Relaxed surfaces of Ag2CdSnSe2S2 (C2)

Miller indices refer to the conventional cell with roughly a = 13.5 Å, b = 5.9 Å, c = 6.0 Å, beta = 115.9°. A slab's termination, or an adsorbate's site, needn't be the most stable one. Unless it was free, the lattice is the bulk crystal's, which may come from another functional.

A (11-2) slab (10 Ag, 5 Cd, 10 S, 10 Se and 5 Sn atoms), relaxed in r2SCAN+rVV10 with the first 14 atoms held:
40
Lattice="7.3252 0 0 -0.4082 11.0207 0 0 0 26.7908" pbc="T T F"
Ag 2.174 11.014 11.078
S 3.449 4.659 11.586
Sn 1.172 3.894 11.934
Se 2.167 8.646 12.305
Ag -0.281 7.709 12.743
Se 1.353 1.53 12.863
Cd 6.179 0.7 13.195
S -0.019 5.334 13.482
Ag 4.89 4.68 13.63
S 5.756 9.346 14.139
Sn 3.48 8.581 14.486
Se 4.882 2.313 14.857
Ag 2.435 1.376 15.295
Se 3.661 6.217 15.416
Se 4.139 10.982 7.387
Se 4.021 2.295 7.567
S 2.518 6.868 8.083
Ag 2.32 9.268 8.257
Cd 1.718 2.36 8.76
S 0.62 10.966 8.996
Ag 0.391 7.139 9.112
Sn 5.627 10.434 9.492
Se 0 4.082 9.683
Ag 4.745 3.185 9.996
Cd 3.221 6.972 10.44
Se 5.75 8.036 10.353
S 4.928 0.858 11.058
Cd 1.09 5.53 15.724
S 2.267 10.001 16.044
Ag -0.3 9.458 16.343
S 1.045 3.069 16.559
Sn 6.102 2.274 17.106
Se -0.037 7.056 17.509
Cd 3.918 9.649 17.902
Ag 2.854 3.57 18.03
Ag 4.808 6.056 17.952
Se 6.486 0.026 18.228
S 5.103 3.674 18.781
Sn 1.796 6.113 19.187
S 3.605 7.749 19.43

A (22-1) slab (10 Ag, 5 Cd, 10 S, 10 Se and 5 Sn atoms), relaxed in r2SCAN+rVV10 with the first 14 atoms held:
40
Lattice="7.3252 0 0 -0.4143 11.0595 0 0 0 26.6878" pbc="T T F"
Se 0.939 7.974 11.32
Ag 7.192 3.379 11.512
S 2.283 3.954 11.858
Sn 0.758 10.324 12.287
S 3.449 0.057 12.566
Ag 2.021 6.179 12.969
Se 4.468 7.159 13.301
Cd 3.463 2.424 13.529
Se 5.962 3.252 13.864
Ag 4.476 9.717 14.055
S 6.892 10.291 14.401
Sn 5.781 5.601 14.83
S 0.733 6.394 15.109
Ag 7.044 1.457 15.512
S 0.844 9.546 7.34
Sn 6.347 7.923 7.604
Se 2.401 5.474 7.896
Se 3.757 1.763 8.517
Ag 0.075 5.36 8.716
Ag 2.159 7.946 8.841
Cd 1.584 0.383 8.866
S 4.614 8.776 9.234
Sn 3.4 3.994 9.686
S 5.633 4.868 10.228
Ag 4.159 11.04 10.274
Se 7.164 0.803 10.764
Cd 5.668 7.358 11.017
Se 2.19 2.497 15.877
Cd 0.714 8.739 16.176
Se 3.264 9.662 16.416
S 4.394 5.692 16.826
Ag 1.777 4.874 16.915
Ag 5.038 8.109 17.441
Sn 3.405 0.913 17.514
S 5.694 1.879 17.664
Cd 6.107 4.329 18.072
Ag 0.292 0.962 18.668
Se -0.063 8.127 18.66
Se 0.623 5.843 19.064
S 2.413 0.755 19.626

A (021) slab (10 Ag, 5 Cd, 10 S, 10 Se and 5 Sn atoms), relaxed in r2SCAN+rVV10 with the first 14 atoms held:
40
Lattice="7.3488 0 0 0.3657 11.0141 0 0 0 26.7718" pbc="T T F"
Ag 3.026 9.328 11.35
Se 3.99 4.877 11.626
Sn 1.563 5.584 11.935
Se 2.605 0.798 12.291
Ag 0.141 1.81 12.426
S 1.624 7.847 12.808
Cd 6.604 8.73 13.178
S 0.419 4.078 13.457
Ag 5.368 4.627 13.896
Se 6.332 0.175 14.172
Sn 3.904 0.882 14.48
Se 5.312 7.111 14.837
Ag 2.848 8.122 14.972
S 3.965 3.145 15.354
Se 5.06 9.365 7.333
S 4.355 7.256 7.671
Ag 3.173 0.261 7.993
S 2.788 2.608 8.159
Cd 2.129 7.254 8.81
Se 1.527 9.764 9.074
Ag 0.714 2.203 9.244
Sn 6.4 10.097 9.527
Se 0.495 5.405 9.629
Ag 5.34 6.296 9.845
S 6.072 1.397 10.302
Cd 3.674 2.485 10.453
S 5.35 8.574 11.047
Cd 1.526 3.863 15.7
S 3.086 10.412 16.001
Se 1.55 6.42 16.536
Ag 0.57 10.842 16.548
Sn 6.485 7.142 17.112
Se 0.342 2.337 17.453
Ag 5.162 3.335 17.724
Cd 4.734 10.676 17.871
Ag 3.299 5.725 18.175
S 6.776 9.298 18.162
S 5.604 5.651 18.761
Sn 2.114 3.3 19.162
Se 4.057 1.63 19.48

A (110) slab (12 Ag, 6 Cd, 12 S, 12 Se and 6 Sn atoms), relaxed in r2SCAN+rVV10 with the first 22 atoms held:
48
Lattice="7.3252 0 0 -2.722 10.7273 0 0 0 30.1328" pbc="T T F"
S 0.019 4.71 11.698
S 2.321 10.074 11.698
Cd 3.862 1.486 12.444
Cd -1.162 6.85 12.444
Se 1.363 0.915 13.132
Se 3.665 6.279 13.132
Ag 0.281 3.278 13.732
Ag 2.583 8.641 13.732
Se 5.159 2.573 14.489
Se 0.135 7.936 14.489
Sn 3.846 4.669 15.097
Sn -1.178 10.032 15.097
S 1.569 4.103 15.718
S 3.87 9.467 15.718
Ag 5.151 0.678 16.366
Ag 0.127 6.042 16.366
S 2.735 0.337 16.943
S 5.037 5.7 16.943
Cd 1.554 2.476 17.689
Cd 3.856 7.84 17.689
Se 6.38 1.906 18.376
Se 1.357 7.269 18.376
Se 5.889 5.244 7.714
Se 0.854 10.237 7.758
Cd 5.747 0.512 8.473
Se 2.223 6.865 8.934
Ag 3.082 1.63 9.034
Se 0.373 1.901 9.122
Ag 4.753 7.022 9.201
Sn 6.15 3.943 9.748
Sn 1.054 8.806 9.958
S 3.923 3.236 10.593
S -1.279 8.603 10.601
Ag 0.046 0.01 10.973
Ag 2.431 5.298 10.98
Ag 5.628 4.423 19.007
Ag 0.257 9.657 19.064
Se 3.04 3.567 19.569
Se -2.263 8.968 19.737
Sn 1.509 5.492 20.256
Sn 6.638 0.491 20.47
S 4.229 0.097 20.977
Ag 5.059 6.652 20.99
Ag 2.13 1.895 21.209
S -0.597 4.901 21.173
Cd 2.102 8.587 21.496
S 2.78 6.413 22.14
S 0.34 1.008 22.491

A (210) slab (10 Ag, 5 Cd, 10 S, 10 Se and 5 Sn atoms), relaxed in r2SCAN+rVV10 with the first 8 atoms held:
40
Lattice="5.8366 0 0 0.0595 16.8131 0 0 0 22.987" pbc="T T F"
S 1.56 12.843 11.399
S 1.447 0.378 11.538
Sn 0.03 2.348 11.531
Ag 5.662 6.578 11.483
Se 1.569 8.595 11.514
Cd 0.059 10.778 11.506
Ag 0.294 15.004 11.502
Se 1.438 4.469 11.588
Se 1.319 8.579 6.849
S 1.587 0.216 6.868
Se 1.692 12.809 7.318
S 1.566 4.568 7.406
Ag 0.698 2.268 7.775
Cd 0.473 15.149 7.828
Sn 0.487 6.574 8.026
Ag 0.389 10.688 8.023
Ag 2.642 8.684 9.094
Ag 2.388 0.247 9.186
S 4.327 6.641 9.329
Se 4.456 2.121 9.423
Sn 3.052 12.8 9.436
Cd 3.077 4.326 9.486
S 4.264 10.689 9.511
Se 4.305 15.009 9.541
S 4.438 2.547 13.486
Se 4.365 14.872 13.547
Cd 3.045 0.469 13.563
S 4.289 6.587 13.599
Sn 3.048 8.669 13.628
Se 4.317 10.887 13.647
Ag 2.456 12.875 13.755
Ag 2.674 4.493 13.993
Sn 0.547 14.965 15.022
Ag 0.467 2.707 15.113
Ag 0.616 10.88 15.141
Cd 0.443 6.445 15.176
S 1.663 8.68 15.57
Se 1.506 0.305 15.738
S 1.429 13.028 16.029
Se 1.63 4.551 16.342

A (20-1) slab (12 Ag, 6 Cd, 12 S, 12 Se and 6 Sn atoms), relaxed in r2SCAN+rVV10 with the first 22 atoms held:
48
Lattice="7.3488 0 0 2.7483 10.6803 0 0 0 30.1512" pbc="T T F"
S 5.036 3.804 11.72
S 2.736 9.145 11.72
Cd 3.859 1.658 12.45
Cd 8.907 6.998 12.45
S 1.49 2.277 13.181
S 6.539 7.617 13.181
Ag 0.266 0.131 13.572
Ag 5.314 5.471 13.572
Se 5.151 0.565 14.495
Se 2.85 5.905 14.495
Sn 1.551 3.793 15.076
Sn 6.6 9.133 15.076
Se 6.473 4.3 15.656
Se 4.172 9.64 15.656
Ag 5.095 2.212 16.58
Ag 2.795 7.552 16.58
S 2.695 2.796 16.97
S 7.743 8.136 16.97
Cd 1.517 0.649 17.701
Cd 6.566 5.989 17.701
S 6.498 1.268 18.432
S 4.197 6.608 18.432
S 3.731 3.24 7.801
S 8.808 8.999 7.855
Cd 3.513 7.999 8.557
Se 7.176 1.724 8.966
Ag 8.138 6.955 8.96
Ag 2.353 1.636 9.054
Se 5.453 6.591 9.156
Sn 3.923 4.522 9.703
Sn 8.843 10.385 9.929
Se 1.54 5.176 10.538
Se 6.368 10.555 10.515
Ag 7.408 2.942 11.241
Ag 5.053 8.267 11.205
Ag 3.387 4.202 18.927
Ag 8.155 9.707 18.959
Se 8.088 4.875 19.55
Se 5.564 10.174 19.662
Sn 6.577 2.938 20.234
Sn 4.366 7.985 20.427
Ag 2.735 1.729 20.956
Se 9.177 8.273 20.967
Se 4.393 3.609 21.241
Ag 6.992 6.343 21.24
Cd 9.827 10.561 21.614
S 7.837 2.054 22.146
S 5.345 7.466 22.487

A (20-1) slab (16 Ag, 8 Cd, 16 S, 16 Se and 8 Sn atoms), relaxed in r2SCAN+rVV10 with the first 22 atoms held:
64
Lattice="7.3488 0 0 2.7483 10.6803 0 0 0 35.4016" pbc="T T F"
Se 5.151 0.565 14.495
Se 2.85 5.905 14.495
Sn 1.551 3.793 15.076
Sn 6.6 9.133 15.076
Se 6.473 4.3 15.656
Se 4.172 9.64 15.656
Ag 5.095 2.212 16.58
Ag 2.795 7.552 16.58
S 2.695 2.796 16.97
S 7.743 8.136 16.97
Cd 1.517 0.649 17.701
Cd 6.566 5.989 17.701
S 6.498 1.268 18.432
S 4.197 6.608 18.432
Ag 2.973 4.463 18.822
Ag 8.021 9.803 18.822
Se 7.858 4.896 19.745
Se 5.558 10.237 19.745
Sn 6.559 2.784 20.326
Sn 4.258 8.124 20.326
Se 4.131 3.291 20.907
Se 9.18 8.631 20.907
S 8.741 8.943 7.828
S 3.695 3.251 7.879
Cd 3.417 7.971 8.715
Se 7.075 1.804 8.825
Ag 8.092 6.914 9.015
Ag 2.232 1.694 9.094
Se 5.427 6.564 9.165
Sn 3.985 4.478 9.808
Sn 8.727 10.469 9.777
Se 6.299 10.621 10.522
Se 1.613 5.207 10.63
Ag 7.546 2.903 11.12
Ag 5.139 8.291 11.184
S 2.721 9.206 11.482
S 5.15 3.686 11.788
Cd 3.794 1.677 12.524
Cd 8.932 7.105 12.489
S 1.426 2.238 13.213
S 6.532 7.608 13.184
Ag 0.228 0.007 13.512
Ag 5.296 5.451 13.547
Ag 2.808 1.18 21.873
Ag 7.838 6.523 21.862
S 7.71 1.753 22.206
S 5.452 7.218 22.237
Cd 4.266 5.072 22.864
Cd 9.188 10.345 22.91
S 1.889 5.477 23.656
S 4.094 0.218 23.824
Ag 1.024 3.08 24.225
Ag 5.66 8.675 24.344
Se 5.746 3.871 24.727
Se 3.093 9.16 24.91
Sn 4.236 1.984 25.533
Sn 2.014 6.883 25.64
Ag 0.411 0.749 26.196
Se 6.864 7.263 26.249
Ag 4.72 5.36 26.443
Se 2.053 2.628 26.555
Cd 7.642 9.568 26.764
S 5.52 1.085 27.414
S 3.035 6.425 27.693

A (111) slab (6 Ag, 3 Cd, 6 S, 6 Se and 3 Sn atoms), relaxed in r2SCAN+rVV10 with the first 12 atoms held:
24
Lattice="7.3252 0 0 -0.0061 8.2386 0 0 0 24.6347" pbc="T T F"
S 2.735 8.133 10.507
Se 6.387 2.017 10.614
Se 2.857 4.159 10.606
S 6.592 6.122 10.58
Ag 3.003 0.084 12.988
Cd 6.578 6.121 13.135
Sn 6.568 2.026 13.155
Ag 2.849 3.892 13.259
S 0.433 3.996 13.922
Se 0.555 0.022 14.02
S 4.291 1.985 13.994
Se 4.079 6.119 14.028
Se 1.364 6.143 7.121
Sn 1.509 6.161 9.474
Ag 5.265 4.234 9.937
Cd 1.599 2.013 10.136
Ag 5.114 8.003 10.324
Ag 0.159 4.597 16.332
Cd 4.778 1.94 16.464
Ag 0.081 7.55 16.532
Sn 3.989 6.114 16.581
S 1.787 6.059 17.499
S 5.189 8.008 17.562
Se 5.279 4.158 17.666

A (001) slab (12 Ag, 6 Cd, 12 S, 12 Se and 6 Sn atoms), relaxed in r2SCAN+rVV10 with the first 22 atoms held:
48
Lattice="7.3252 0 0 2.7098 10.6739 0 0 0 30.2116" pbc="T T F"
Se 7.178 1.449 11.782
Se 4.87 6.786 11.782
Cd 1.149 3.66 12.471
Cd 6.167 8.997 12.471
Se 3.648 3.09 13.159
Se 8.666 8.427 13.159
Ag 4.878 5.294 13.992
Ag 9.895 10.63 13.992
S 7.294 4.79 14.435
S 4.986 10.127 14.435
Sn 3.467 1.458 15.106
Sn 8.485 6.795 15.106
S 5.744 0.952 15.777
S 3.436 6.289 15.777
Ag 7.032 3.058 16.22
Ag 4.724 8.394 16.22
Se 2.154 2.444 17.053
Se 7.172 7.781 17.053
Cd 3.451 4.655 17.741
Cd 8.468 9.992 17.741
Se 5.95 4.085 18.429
Se 3.642 9.422 18.429
Se 1.403 2.039 7.706
Se 6.499 6.994 7.792
Cd 4.414 8.094 8.572
S 5.113 3.684 9.002
Ag 7.253 9.065 9.11
S 2.483 9.382 9.101
Ag 2.679 3.738 9.171
Sn 1.14 0.729 9.73
Sn 6.251 5.525 9.943
S 8.598 5.311 10.549
S 6.089 10.653 10.539
Ag 4.715 2.132 10.89
Ag 2.444 7.55 10.88
Ag 1.936 1.075 19.337
Ag 7.177 6.317 19.325
S 4.432 0.436 19.605
S 2.32 5.802 19.688
Sn 5.819 2.315 20.304
Sn 3.372 7.92 20.465
Ag 2.162 3.669 20.943
S 5.791 7.624 21.03
Ag 7.878 9.452 21.187
S 0.605 1.828 21.281
Cd 5.286 5.408 21.709
Se 4.448 3.17 22.319
Se 2.267 8.373 22.615

A (31-2) slab (10 Ag, 5 Cd, 10 S, 10 Se and 5 Sn atoms), relaxed in r2SCAN+rVV10 with the first 15 atoms held:
40
Lattice="7.3488 0 0 0.4068 11.005 0 0 0 26.8705" pbc="T T F"
S 1.258 4.532 11.085
S 2.761 8.58 11.62
Ag 0.36 9.279 11.556
Sn 1.197 2.296 12.027
Se 3.624 1.573 12.296
Ag 2.483 6.231 12.452
Se 4.946 5.41 13.057
Cd 3.938 10.118 13.286
S 6.307 9.225 13.633
Ag 5.002 2.968 14.103
S 7.402 2.268 14.168
Sn 6.245 6.989 14.575
Se 1.324 6.266 14.843
Ag 7.531 10.924 15
Se 2.646 10.103 15.605
Se 7.417 3.3 7.516
Se 2.816 7.113 7.594
Ag 0.56 7.631 8.438
S 3.802 10.935 8.356
Cd 1.303 1.256 8.619
Ag 1.772 4.995 8.639
S 5.529 3.725 8.685
Sn 3.696 8.716 9.37
Ag 4.638 1.644 9.794
Se 6.047 7.855 10.003
Se 7.093 0.728 10.659
Cd 6.143 5.201 10.657
Cd 1.175 3.747 15.844
S 3.565 2.877 16.184
S 5.105 7.159 16.72
Ag 2.519 7.732 16.764
Sn 3.521 0.625 17.26
Ag 4.559 4.789 17.383
Se 6.053 0.2 17.483
Cd 6.838 8.671 17.846
Se 7.18 4.232 18.093
Ag 0.699 1.92 18.567
Sn 2.058 5.468 18.792
S 1.466 7.831 19.054
S 2.438 0.474 19.314

A (11-1) slab (12 Ag, 6 Cd, 12 S, 12 Se and 6 Sn atoms), relaxed in r2SCAN+rVV10 with the first 24 atoms held:
48
Lattice="8.2386 0 0 0.0421 12.1429 0 0 0 26.8142" pbc="T T F"
Ag 4.259 3.036 11.066
Ag 0.16 9.107 11.066
S 6.159 1.403 11.173
S 2.061 7.475 11.173
Se 2.054 1.557 11.319
Se 6.195 7.628 11.319
Ag 8.067 3.008 11.376
Ag 3.969 9.079 11.376
Se 4.199 4.479 13.297
S 8.173 4.633 13.282
Sn 6.203 6.05 13.318
Cd 2.06 6.05 13.294
Se 0.101 10.55 13.297
S 4.075 10.704 13.282
Sn 2.105 12.121 13.318
Cd 6.201 12.121 13.294
Ag 0.124 3.021 15.185
Ag 4.264 9.093 15.185
S 2.024 1.389 15.293
S 6.164 7.461 15.293
Se 6.158 1.543 15.439
Se 2.06 7.614 15.439
Ag 3.932 2.993 15.495
Ag 8.073 9.065 15.495
Se 6.274 1.261 7.076
Ag 4.876 2.981 8.077
Se 0.191 4.347 9.037
Sn 1.948 6.311 8.954
S 8.175 10.563 9.04
Se 4.287 10.429 9.082
Sn 6.265 12.081 9.173
S 3.983 4.806 9.271
Cd 6.312 5.582 9.679
Cd 2.078 11.633 9.671
Cd 6.081 5.593 16.95
S 8.18 10.859 17.245
Se 0.088 4.465 17.464
S 3.924 4.565 17.529
Se 4.269 10.409 17.523
Cd 2.213 12.1 17.465
Sn 6.108 12.13 17.482
Sn 2.041 6.18 17.564
Ag 0.789 9.121 18.59
Ag 3.841 2.486 18.891
Ag 0.209 2.36 18.976
S 6.122 1.511 19.338
S 2.062 7.402 19.548
Se 2.088 0.99 19.852

A (21-1) slab (12 Ag, 6 Cd, 12 S, 12 Se and 6 Sn atoms), relaxed in r2SCAN+rVV10 with the first 18 atoms held:
48
Lattice="8.2386 0 0 -4.0615 12.836 0 0 0 25.9031" pbc="T T F"
S 2.122 11.475 10.909
Se -2.012 11.376 11.097
Ag 4.022 9.894 11.332
Ag 0.214 10.02 11.616
S 0.071 2.007 11.994
Se 4.045 2.158 11.959
Sn 2.041 0.676 12.484
Cd 6.184 0.669 12.461
S 6.22 5.724 12.858
Se 2.086 5.626 13.045
Ag -0.118 4.144 13.28
Ag 4.312 4.27 13.564
S 0.108 9.093 13.943
Se 4.082 9.243 13.907
Cd -2.018 7.754 14.409
Sn 2.078 7.762 14.432
S -1.982 12.81 14.806
Se 2.123 12.711 14.994
Se 2.192 10.293 6.902
S 4.239 0.704 7.924
Se -0.11 0.875 7.872
Ag 0.656 8.934 8.298
Ag 3.534 8.907 8.469
S 2.058 4.338 8.632
Sn 2.113 12.255 8.561
Cd 2.08 0.013 8.89
Se 6.196 4.101 9.116
Ag 3.854 2.833 9.268
Ag 0.318 2.944 9.602
Cd 2.051 6.026 10.327
S 4.147 7.581 10.325
Se -0.065 7.714 10.307
Sn 6.132 6.167 10.44
Ag -0.019 11.126 15.476
Ag 4.314 11.282 15.604
Cd 1.906 2.255 15.733
S 4.116 3.35 16.015
Se -0.27 3.549 16.086
Ag 3.92 5.695 16.542
Sn 6.023 1.859 16.565
Ag -0.025 6.067 16.753
S 2.077 7.4 16.856
Se -2.272 7.246 17.029
Cd 2.364 9.897 17.487
Sn -1.632 9.734 17.604
S 4.551 10.927 18.107
Se 0.462 11.635 18.139
S 5.793 0.712 18.686
